Relaxed structures from a DFT study of the reaction SiMe3(NMe2) → SiMe3* + NMe2* (dissociative adsorption) on Mo(110), with half a layer of O in threefold hollows (2×1)

They can include metastable forms and reference structures, such as a clean host or a free molecule. Learned potentials proposed many of the starting structures, and made any amorphous part.

A slab (C5H15Mo64NO8Si), relaxed in r2SCAN+rVV10 with the first 32 atoms held:
94
Lattice="10.8912 0 0 -3.6304 10.2683 0 0 0 27.5" pbc="T T F"
Mo 0.908 1.284 6
Mo 3.63 1.284 6
Mo 6.353 1.284 6
Mo 9.076 1.284 6
Mo 0 3.851 6
Mo 2.723 3.851 6
Mo 5.446 3.851 6
Mo 8.168 3.851 6
Mo -0.908 6.418 6
Mo 1.815 6.418 6
Mo 4.538 6.418 6
Mo 7.261 6.418 6
Mo -1.815 8.985 6
Mo 0.908 8.985 6
Mo 3.63 8.985 6
Mo 6.353 8.985 6
Mo 0 0 8.223
Mo 2.723 0 8.223
Mo 5.446 0 8.223
Mo 8.168 0 8.223
Mo -0.908 2.567 8.223
Mo 1.815 2.567 8.223
Mo 4.538 2.567 8.223
Mo 7.261 2.567 8.223
Mo -1.815 5.134 8.223
Mo 0.908 5.134 8.223
Mo 3.63 5.134 8.223
Mo 6.353 5.134 8.223
Mo -2.723 7.701 8.223
Mo 0 7.701 8.223
Mo 2.723 7.701 8.223
Mo 5.446 7.701 8.223
Mo 3.613 1.301 10.436
Mo 9.056 1.299 10.427
Mo 2.712 3.862 10.44
Mo 8.15 3.866 10.426
Mo 1.798 6.432 10.429
Mo 7.243 6.436 10.426
Mo 0.889 8.998 10.429
Mo 6.333 9.001 10.427
Mo 0.904 1.292 10.484
Mo 6.342 1.297 10.488
Mo -0.004 3.858 10.481
Mo 5.439 3.858 10.492
Mo -0.913 6.426 10.482
Mo 4.531 6.426 10.484
Mo -1.819 8.993 10.483
Mo 3.623 8.994 10.484
Mo 5.332 0.08 12.626
Mo 10.774 0.075 12.625
Mo 9.864 2.649 12.625
Mo 3.518 5.215 12.636
Mo 8.967 5.216 12.627
Mo 2.614 7.781 12.631
Mo 8.059 7.784 12.628
Mo 1.831 2.534 12.697
Mo 7.28 2.54 12.691
Mo 4.419 2.63 12.688
Mo 0.921 5.106 12.687
Mo 6.376 5.11 12.686
Mo 0.019 7.67 12.697
Mo 5.463 7.675 12.694
Mo -0.894 10.235 12.692
Mo 4.555 10.238 12.697
O 1.295 0.906 13.807
O 6.754 0.914 13.812
O 0.397 3.479 13.805
O 5.867 3.506 13.812
O -0.509 6.046 13.812
O 4.953 6.055 13.809
O -1.417 8.61 13.814
O 4.022 8.615 13.815
H 2.375 4.774 15.109
H 4.347 0.11 15.457
H 2.634 0.413 15.804
H 5.982 1.838 15.778
H 0.759 2.064 15.827
N 3.905 2.081 16.048
H 3.815 5.212 16.036
C 3.65 0.647 16.118
C 2.801 4.816 16.121
C 5.29 2.359 16.44
H 5.501 3.426 16.369
H 2.203 5.534 16.689
C 1.048 2.368 16.832
Si 2.749 3.121 16.899
H 3.807 0.241 17.131
H 0.318 3.105 17.179
H 0.978 1.498 17.489
H 5.487 2.027 17.471
C 3.251 3.282 18.698
H 4.191 3.823 18.824
H 3.361 2.304 19.175
H 2.481 3.828 19.249

A slab (C5H15Mo64NO8Si), relaxed in r2SCAN+rVV10 with the first 32 atoms held:
94
Lattice="10.8912 0 0 -3.6304 10.2683 0 0 0 27.5" pbc="T T F"
Mo 0.908 1.284 6
Mo 3.63 1.284 6
Mo 6.353 1.284 6
Mo 9.076 1.284 6
Mo 0 3.851 6
Mo 2.723 3.851 6
Mo 5.446 3.851 6
Mo 8.168 3.851 6
Mo -0.908 6.418 6
Mo 1.815 6.418 6
Mo 4.538 6.418 6
Mo 7.261 6.418 6
Mo -1.815 8.985 6
Mo 0.908 8.985 6
Mo 3.63 8.985 6
Mo 6.353 8.985 6
Mo 0 0 8.223
Mo 2.723 0 8.223
Mo 5.446 0 8.223
Mo 8.168 0 8.223
Mo -0.908 2.567 8.223
Mo 1.815 2.567 8.223
Mo 4.538 2.567 8.223
Mo 7.261 2.567 8.223
Mo -1.815 5.134 8.223
Mo 0.908 5.134 8.223
Mo 3.63 5.134 8.223
Mo 6.353 5.134 8.223
Mo -2.723 7.701 8.223
Mo 0 7.701 8.223
Mo 2.723 7.701 8.223
Mo 5.446 7.701 8.223
Mo 3.612 1.3 10.437
Mo 9.056 1.299 10.427
Mo 2.707 3.862 10.437
Mo 8.15 3.865 10.427
Mo 1.796 6.433 10.43
Mo 7.244 6.433 10.428
Mo 0.888 9 10.43
Mo 6.333 8.999 10.425
Mo 0.904 1.292 10.481
Mo 6.343 1.295 10.488
Mo -0.002 3.858 10.486
Mo 5.438 3.857 10.491
Mo -0.912 6.426 10.485
Mo 4.532 6.425 10.481
Mo -1.819 8.993 10.483
Mo 3.624 8.994 10.483
Mo 5.336 0.082 12.634
Mo 10.774 0.071 12.617
Mo 9.868 2.649 12.627
Mo 3.522 5.218 12.622
Mo 8.968 5.213 12.631
Mo 2.613 7.785 12.629
Mo 8.059 7.784 12.63
Mo 1.836 2.539 12.708
Mo 7.283 2.538 12.694
Mo 4.423 2.639 12.668
Mo 0.925 5.106 12.699
Mo 6.377 5.107 12.69
Mo 0.019 7.671 12.701
Mo 5.464 7.673 12.693
Mo -0.892 10.236 12.692
Mo 4.554 10.237 12.695
O 1.284 0.904 13.792
O 6.759 0.915 13.815
O 0.394 3.475 13.815
O 5.864 3.49 13.818
O -0.512 6.048 13.816
O 4.945 6.05 13.807
O -1.417 8.617 13.816
O 4.027 8.613 13.813
H 2.62 5.512 15.172
H 4.612 0.74 15.664
H 5.646 4.744 15.84
H 2.273 0.768 15.877
H 5.587 2.179 15.972
H 1.308 4.659 15.994
N 3.502 2.46 16.135
C 2.27 5.153 16.149
C 4.698 1.637 16.29
H 1.406 2.241 16.295
C 2.319 1.673 16.485
H 2.097 6.04 16.764
Si 3.538 4.035 16.943
C 5.251 4.754 16.854
H 5.226 5.793 17.194
H 4.838 1.292 17.328
H 2.333 1.366 17.542
H 5.942 4.21 17.502
C 3.072 3.82 18.747
H 2.028 3.53 18.877
H 3.693 3.064 19.234
H 3.222 4.76 19.284

A slab (C5H15Mo64NO8Si), relaxed in r2SCAN+rVV10 with the first 32 atoms held:
94
Lattice="10.8912 0 0 -3.6304 10.2683 0 0 0 27.5" pbc="T T F"
Mo 0.908 1.284 6
Mo 3.63 1.284 6
Mo 6.353 1.284 6
Mo 9.076 1.284 6
Mo 0 3.851 6
Mo 2.723 3.851 6
Mo 5.446 3.851 6
Mo 8.168 3.851 6
Mo -0.908 6.418 6
Mo 1.815 6.418 6
Mo 4.538 6.418 6
Mo 7.261 6.418 6
Mo -1.815 8.985 6
Mo 0.908 8.985 6
Mo 3.63 8.985 6
Mo 6.353 8.985 6
Mo 0 0 8.223
Mo 2.723 0 8.223
Mo 5.446 0 8.223
Mo 8.168 0 8.223
Mo -0.908 2.567 8.223
Mo 1.815 2.567 8.223
Mo 4.538 2.567 8.223
Mo 7.261 2.567 8.223
Mo -1.815 5.134 8.223
Mo 0.908 5.134 8.223
Mo 3.63 5.134 8.223
Mo 6.353 5.134 8.223
Mo -2.723 7.701 8.223
Mo 0 7.701 8.223
Mo 2.723 7.701 8.223
Mo 5.446 7.701 8.223
Mo 3.614 1.297 10.432
Mo 9.056 1.298 10.432
Mo 2.707 3.864 10.434
Mo 8.151 3.864 10.429
Mo 1.794 6.434 10.428
Mo 7.243 6.436 10.427
Mo 0.889 8.998 10.429
Mo 6.333 9.002 10.43
Mo 0.902 1.292 10.483
Mo 6.341 1.298 10.489
Mo -0.006 3.859 10.484
Mo 5.444 3.861 10.482
Mo -0.915 6.426 10.484
Mo 4.532 6.428 10.48
Mo -1.821 8.993 10.483
Mo 3.622 8.995 10.486
Mo 5.333 0.077 12.633
Mo 10.775 0.079 12.632
Mo 9.865 2.651 12.637
Mo 3.513 5.225 12.62
Mo 8.965 5.214 12.631
Mo 2.61 7.783 12.634
Mo 8.056 7.781 12.631
Mo 1.821 2.539 12.685
Mo 7.279 2.535 12.697
Mo 4.421 2.629 12.654
Mo 0.92 5.105 12.694
Mo 6.369 5.1 12.688
Mo 0.018 7.67 12.7
Mo 5.462 7.673 12.695
Mo -0.896 10.231 12.69
Mo 4.552 10.238 12.704
O 1.308 0.907 13.812
O 6.745 0.911 13.824
O 0.405 3.48 13.819
O 5.862 3.483 13.821
O -0.512 6.046 13.817
O 4.943 6.048 13.805
O -1.421 8.611 13.814
O 4.024 8.61 13.819
H 3.469 2.73 14.666
H 2.88 5.089 15.269
H 6.991 5.078 15.594
C 3.558 2.561 15.807
H 4.241 1.725 15.941
H 6.644 2.053 16.096
H 2.534 2.263 16.07
C 3.047 4.823 16.334
H 5.915 6.251 16.348
N 3.986 3.736 16.454
C 6.524 5.366 16.54
H 2.064 4.561 16.745
H 3.414 5.722 16.83
C 6.479 2.355 17.133
H 7.321 5.649 17.233
Si 5.534 3.954 17.255
H 7.459 2.487 17.598
H 5.98 1.534 17.653
C 5.165 4.367 19.043
H 4.583 5.287 19.133
H 4.6 3.568 19.528
H 6.091 4.514 19.605

A slab (C5H15Mo64NO8Si), relaxed in r2SCAN+rVV10 with the first 32 atoms held:
94
Lattice="10.8912 0 0 -3.6304 10.2683 0 0 0 27.5" pbc="T T F"
Mo 0.908 1.284 6
Mo 3.63 1.284 6
Mo 6.353 1.284 6
Mo 9.076 1.284 6
Mo 0 3.851 6
Mo 2.723 3.851 6
Mo 5.446 3.851 6
Mo 8.168 3.851 6
Mo -0.908 6.418 6
Mo 1.815 6.418 6
Mo 4.538 6.418 6
Mo 7.261 6.418 6
Mo -1.815 8.985 6
Mo 0.908 8.985 6
Mo 3.63 8.985 6
Mo 6.353 8.985 6
Mo 0 0 8.223
Mo 2.723 0 8.223
Mo 5.446 0 8.223
Mo 8.168 0 8.223
Mo -0.908 2.567 8.223
Mo 1.815 2.567 8.223
Mo 4.538 2.567 8.223
Mo 7.261 2.567 8.223
Mo -1.815 5.134 8.223
Mo 0.908 5.134 8.223
Mo 3.63 5.134 8.223
Mo 6.353 5.134 8.223
Mo -2.723 7.701 8.223
Mo 0 7.701 8.223
Mo 2.723 7.701 8.223
Mo 5.446 7.701 8.223
Mo 3.612 1.291 10.426
Mo 9.054 1.301 10.424
Mo 8.146 3.865 10.424
Mo 7.245 6.436 10.421
Mo 0.889 8.997 10.426
Mo 6.337 9.011 10.417
Mo 0.905 1.293 10.479
Mo 6.342 1.288 10.484
Mo -0.004 3.858 10.484
Mo 2.71 3.877 10.451
Mo 5.426 3.873 10.485
Mo -0.912 6.423 10.478
Mo 1.822 6.415 10.455
Mo 4.535 6.425 10.497
Mo -1.82 8.991 10.481
Mo 3.623 8.996 10.475
Mo 5.337 0.066 12.641
Mo 10.776 0.081 12.621
Mo 4.41 2.645 12.597
Mo 9.857 2.641 12.624
Mo 8.948 5.217 12.623
Mo 2.613 7.775 12.611
Mo 8.067 7.786 12.618
Mo 1.808 2.527 12.682
Mo 7.266 2.537 12.687
Mo 0.915 5.092 12.692
Mo 6.363 5.115 12.674
Mo 0.021 7.665 12.691
Mo 5.47 7.689 12.662
Mo -0.888 10.231 12.693
Mo 4.549 10.25 12.685
Mo 3.507 5.15 12.869
O 1.302 0.896 13.809
O 6.732 0.915 13.816
O 0.365 3.458 13.814
O 5.836 3.474 13.792
O -0.518 6.038 13.805
O 5.039 6.139 13.844
O -1.413 8.609 13.811
O 4.034 8.623 13.789
H 2.3 2.913 15.209
H 1.14 4.933 15.403
N 3.259 4.789 15.494
H 6.798 5.504 15.531
H 1.983 6.491 15.542
H 4.046 2.819 15.557
C 3.118 3.345 15.79
H 4.357 7.838 15.779
C 1.98 5.45 15.866
H 6.4 3.889 16.125
C 6.3 4.955 16.331
Si 4.537 5.482 16.623
C 4.36 7.329 16.74
H 2.871 3.17 16.844
H 1.811 5.424 16.951
H 6.836 5.166 17.262
H 3.454 7.611 17.282
H 5.21 7.705 17.317
C 4.153 4.799 18.336
H 4.462 3.758 18.451
H 3.109 4.878 18.644
H 4.74 5.387 19.048

A slab (C5H15Mo64NO8Si), relaxed in r2SCAN+rVV10 with the first 32 atoms held:
94
Lattice="10.8912 0 0 -3.6304 10.2683 0 0 0 27.5" pbc="T T F"
Mo 0.908 1.284 6
Mo 3.63 1.284 6
Mo 6.353 1.284 6
Mo 9.076 1.284 6
Mo 0 3.851 6
Mo 2.723 3.851 6
Mo 5.446 3.851 6
Mo 8.168 3.851 6
Mo -0.908 6.418 6
Mo 1.815 6.418 6
Mo 4.538 6.418 6
Mo 7.261 6.418 6
Mo -1.815 8.985 6
Mo 0.908 8.985 6
Mo 3.63 8.985 6
Mo 6.353 8.985 6
Mo 0 0 8.223
Mo 2.723 0 8.223
Mo 5.446 0 8.223
Mo 8.168 0 8.223
Mo -0.908 2.567 8.223
Mo 1.815 2.567 8.223
Mo 4.538 2.567 8.223
Mo 7.261 2.567 8.223
Mo -1.815 5.134 8.223
Mo 0.908 5.134 8.223
Mo 3.63 5.134 8.223
Mo 6.353 5.134 8.223
Mo -2.723 7.701 8.223
Mo 0 7.701 8.223
Mo 2.723 7.701 8.223
Mo 5.446 7.701 8.223
Mo 3.608 1.295 10.42
Mo 9.061 1.304 10.421
Mo 2.716 3.869 10.441
Mo 8.143 3.858 10.414
Mo 1.789 6.442 10.441
Mo 7.237 6.437 10.423
Mo 6.344 9.006 10.422
Mo 0.907 1.295 10.478
Mo 6.346 1.292 10.467
Mo -0.001 3.854 10.473
Mo 5.442 3.861 10.482
Mo -0.927 6.412 10.461
Mo 4.527 6.444 10.498
Mo -1.811 8.98 10.485
Mo 0.91 8.975 10.468
Mo 3.634 8.994 10.495
Mo 5.329 0.125 12.597
Mo 10.78 0.081 12.621
Mo 4.441 2.62 12.629
Mo 9.875 2.64 12.62
Mo 8.954 5.235 12.592
Mo 3.497 5.267 12.613
Mo 8.074 7.792 12.631
Mo 1.843 2.52 12.701
Mo 7.288 2.547 12.674
Mo 0.911 5.078 12.674
Mo 6.37 5.112 12.681
Mo 5.447 7.678 12.683
Mo -0.909 10.234 12.678
Mo 4.563 10.218 12.685
Mo 0.038 7.679 12.774
Mo 2.639 7.699 12.795
O 1.301 0.908 13.811
O 6.812 0.935 13.791
O 0.398 3.455 13.807
O 5.838 3.471 13.804
O -0.55 5.958 13.812
O -1.433 8.627 13.841
O 4.11 8.643 13.879
O 5.095 6.025 14.106
N 1.368 7.892 14.525
H 0.959 9.996 14.672
H 1.61 5.846 15.075
C 1.287 9.135 15.288
C 1.44 6.821 15.531
H 7.458 4.466 15.661
H 7.891 6.186 15.661
H 2.253 9.395 15.734
Si 5.412 5.907 15.779
H 4.636 3.608 16.143
H 3.255 4.705 16.145
C 7.196 5.445 16.066
H 0.503 6.768 16.096
H 5.869 8.299 16.139
H 0.52 9.058 16.067
H 2.263 7.018 16.226
H 4.159 7.995 16.375
C 4.291 4.592 16.467
C 5.151 7.581 16.545
H 7.361 5.408 17.149
H 4.304 4.617 17.56
H 5.322 7.511 17.623

A slab (C5H15Mo64NO8Si), relaxed in r2SCAN+rVV10 with the first 32 atoms held:
94
Lattice="10.8912 0 0 -3.6304 10.2683 0 0 0 27.5" pbc="T T F"
Mo 0.908 1.284 6
Mo 3.63 1.284 6
Mo 6.353 1.284 6
Mo 9.076 1.284 6
Mo 0 3.851 6
Mo 2.723 3.851 6
Mo 5.446 3.851 6
Mo 8.168 3.851 6
Mo -0.908 6.418 6
Mo 1.815 6.418 6
Mo 4.538 6.418 6
Mo 7.261 6.418 6
Mo -1.815 8.985 6
Mo 0.908 8.985 6
Mo 3.63 8.985 6
Mo 6.353 8.985 6
Mo 0 0 8.223
Mo 2.723 0 8.223
Mo 5.446 0 8.223
Mo 8.168 0 8.223
Mo -0.908 2.567 8.223
Mo 1.815 2.567 8.223
Mo 4.538 2.567 8.223
Mo 7.261 2.567 8.223
Mo -1.815 5.134 8.223
Mo 0.908 5.134 8.223
Mo 3.63 5.134 8.223
Mo 6.353 5.134 8.223
Mo -2.723 7.701 8.223
Mo 0 7.701 8.223
Mo 2.723 7.701 8.223
Mo 5.446 7.701 8.223
Mo 9.063 1.292 10.42
Mo 8.155 3.867 10.408
Mo 1.802 6.433 10.418
Mo 7.249 6.446 10.426
Mo 0.894 8.998 10.425
Mo 6.328 8.993 10.42
Mo 0.891 1.289 10.484
Mo 3.595 1.312 10.453
Mo 6.339 1.305 10.481
Mo 0.015 3.847 10.492
Mo 2.711 3.844 10.477
Mo 5.454 3.865 10.482
Mo -0.911 6.424 10.474
Mo 4.529 6.426 10.473
Mo -1.817 8.99 10.475
Mo 3.627 8.992 10.48
Mo 5.34 0.086 12.608
Mo 10.786 0.092 12.619
Mo 9.869 2.678 12.589
Mo 8.974 5.202 12.601
Mo 3.519 5.252 12.62
Mo 2.626 7.759 12.638
Mo 8.053 7.796 12.621
Mo 7.293 2.542 12.671
Mo 4.445 2.589 12.749
Mo 0.903 5.082 12.689
Mo 6.369 5.093 12.662
Mo 0.033 7.662 12.684
Mo 5.478 7.68 12.688
Mo -0.926 10.228 12.667
Mo 4.554 10.226 12.692
Mo 1.874 2.559 12.882
O 6.77 0.908 13.809
O 5.947 3.493 13.85
O -0.501 6.053 13.802
O 4.994 6.06 13.804
O -1.388 8.595 13.797
O 4.019 8.606 13.816
O 1.275 0.824 13.857
O 0.341 3.47 14.131
N 3.333 2.652 14.568
H 3.024 4.735 14.864
H 3.417 0.563 15.039
H 8.445 4.681 15.346
C 3.726 1.531 15.441
C 3.426 3.857 15.39
H 8.311 2.917 15.493
H 4.813 1.519 15.585
Si -0.183 3.641 15.75
H 4.464 4.069 15.666
C 8.851 3.798 15.848
H 1.292 5.668 15.876
H -0.28 1.225 16.187
H 2.827 3.746 16.3
H 3.26 1.634 16.428
C 0.561 5.176 16.518
H 1.315 1.827 16.595
C 0.255 2.067 16.632
H -0.233 5.903 16.698
H 8.615 3.91 16.914
H 1.043 4.952 17.473
H -0.046 2.145 17.681

A slab (C5H15Mo64NO8Si), relaxed in r2SCAN+rVV10 with the first 32 atoms held:
94
Lattice="10.8912 0 0 -3.6304 10.2683 0 0 0 27.5" pbc="T T F"
Mo 0.908 1.284 6
Mo 3.63 1.284 6
Mo 6.353 1.284 6
Mo 9.076 1.284 6
Mo 0 3.851 6
Mo 2.723 3.851 6
Mo 5.446 3.851 6
Mo 8.168 3.851 6
Mo -0.908 6.418 6
Mo 1.815 6.418 6
Mo 4.538 6.418 6
Mo 7.261 6.418 6
Mo -1.815 8.985 6
Mo 0.908 8.985 6
Mo 3.63 8.985 6
Mo 6.353 8.985 6
Mo 0 0 8.223
Mo 2.723 0 8.223
Mo 5.446 0 8.223
Mo 8.168 0 8.223
Mo -0.908 2.567 8.223
Mo 1.815 2.567 8.223
Mo 4.538 2.567 8.223
Mo 7.261 2.567 8.223
Mo -1.815 5.134 8.223
Mo 0.908 5.134 8.223
Mo 3.63 5.134 8.223
Mo 6.353 5.134 8.223
Mo -2.723 7.701 8.223
Mo 0 7.701 8.223
Mo 2.723 7.701 8.223
Mo 5.446 7.701 8.223
Mo 9.062 1.294 10.422
Mo 8.155 3.865 10.408
Mo 1.801 6.432 10.417
Mo 7.249 6.446 10.426
Mo 0.895 8.998 10.424
Mo 6.327 8.993 10.42
Mo 0.89 1.288 10.483
Mo 3.594 1.312 10.452
Mo 6.339 1.304 10.482
Mo 0.014 3.847 10.493
Mo 2.71 3.845 10.477
Mo 5.453 3.865 10.482
Mo -0.911 6.423 10.473
Mo 4.528 6.425 10.474
Mo -1.817 8.989 10.474
Mo 3.627 8.992 10.48
Mo 5.34 0.087 12.609
Mo 10.784 0.091 12.616
Mo 9.87 2.678 12.594
Mo 8.975 5.198 12.6
Mo 3.519 5.253 12.619
Mo 2.625 7.758 12.637
Mo 8.051 7.794 12.62
Mo 7.292 2.54 12.673
Mo 4.446 2.587 12.747
Mo 0.902 5.079 12.69
Mo 6.368 5.092 12.662
Mo 0.033 7.661 12.683
Mo 5.477 7.678 12.688
Mo -0.928 10.226 12.664
Mo 4.553 10.223 12.694
Mo 1.871 2.561 12.88
O 6.769 0.907 13.811
O -0.505 6.052 13.798
O 4.992 6.058 13.805
O -1.39 8.593 13.796
O 4.016 8.604 13.816
O 1.275 0.82 13.854
O 5.945 3.491 13.851
O 0.353 3.471 14.144
N 3.324 2.65 14.559
H 3.009 4.733 14.859
H 3.53 0.556 14.966
H 8.423 4.553 15.316
C 3.674 1.527 15.446
C 3.411 3.854 15.384
H 8.389 2.792 15.529
H 4.726 1.601 15.746
H 4.448 4.067 15.663
Si -0.155 3.658 15.768
C 8.874 3.716 15.856
H 1.302 5.702 15.891
H 0.51 1.287 16.068
H 3.048 1.538 16.344
H 2.81 3.743 16.293
C 0.511 5.25 16.49
H -0.292 5.986 16.551
C 0.385 2.151 16.724
H 8.621 3.853 16.915
H 1.318 2.305 17.266
H -0.382 1.909 17.464
H 0.903 5.081 17.496

A slab (C5H15Mo64NO8Si), relaxed in r2SCAN+rVV10 with the first 32 atoms held:
94
Lattice="10.8912 0 0 -3.6304 10.2683 0 0 0 27.5" pbc="T T F"
Mo 0.908 1.284 6
Mo 3.63 1.284 6
Mo 6.353 1.284 6
Mo 9.076 1.284 6
Mo 0 3.851 6
Mo 2.723 3.851 6
Mo 5.446 3.851 6
Mo 8.168 3.851 6
Mo -0.908 6.418 6
Mo 1.815 6.418 6
Mo 4.538 6.418 6
Mo 7.261 6.418 6
Mo -1.815 8.985 6
Mo 0.908 8.985 6
Mo 3.63 8.985 6
Mo 6.353 8.985 6
Mo 0 0 8.223
Mo 2.723 0 8.223
Mo 5.446 0 8.223
Mo 8.168 0 8.223
Mo -0.908 2.567 8.223
Mo 1.815 2.567 8.223
Mo 4.538 2.567 8.223
Mo 7.261 2.567 8.223
Mo -1.815 5.134 8.223
Mo 0.908 5.134 8.223
Mo 3.63 5.134 8.223
Mo 6.353 5.134 8.223
Mo -2.723 7.701 8.223
Mo 0 7.701 8.223
Mo 2.723 7.701 8.223
Mo 5.446 7.701 8.223
Mo 3.608 1.295 10.42
Mo 9.06 1.303 10.42
Mo 2.715 3.87 10.44
Mo 8.144 3.858 10.414
Mo 1.789 6.442 10.442
Mo 7.236 6.437 10.423
Mo 6.344 9.006 10.422
Mo 0.906 1.294 10.477
Mo 6.345 1.292 10.467
Mo -0.001 3.854 10.472
Mo 5.441 3.862 10.482
Mo -0.927 6.412 10.46
Mo 4.527 6.444 10.498
Mo -1.811 8.98 10.484
Mo 0.91 8.976 10.467
Mo 3.633 8.993 10.495
Mo 5.329 0.125 12.597
Mo 10.779 0.083 12.62
Mo 4.439 2.62 12.627
Mo 9.874 2.639 12.62
Mo 8.954 5.238 12.592
Mo 3.496 5.266 12.614
Mo 8.073 7.791 12.631
Mo 1.841 2.52 12.7
Mo 7.287 2.548 12.673
Mo 0.91 5.077 12.673
Mo 6.369 5.112 12.68
Mo 5.448 7.678 12.683
Mo -0.909 10.234 12.677
Mo 4.562 10.219 12.684
Mo 0.037 7.679 12.774
Mo 2.638 7.7 12.793
O 1.301 0.907 13.811
O 6.811 0.935 13.791
O 0.396 3.454 13.806
O 5.838 3.469 13.803
O -0.549 5.958 13.813
O -1.435 8.626 13.84
O 4.11 8.643 13.878
O 5.093 6.024 14.106
N 1.367 7.895 14.525
H 0.954 9.999 14.67
H 1.617 5.85 15.076
C 1.284 9.139 15.286
C 1.441 6.825 15.532
H 7.451 4.459 15.668
H 7.89 6.177 15.656
H 2.249 9.401 15.733
Si 5.41 5.907 15.779
H 4.619 3.611 16.126
C 7.193 5.441 16.067
H 0.502 6.767 16.093
H 0.517 9.061 16.065
H 3.247 4.719 16.169
H 2.261 7.026 16.228
H 5.88 8.295 16.152
H 4.164 8.004 16.358
C 4.289 4.593 16.469
C 5.15 7.582 16.544
H 7.359 5.412 17.15
H 4.324 4.603 17.562
H 5.302 7.508 17.625
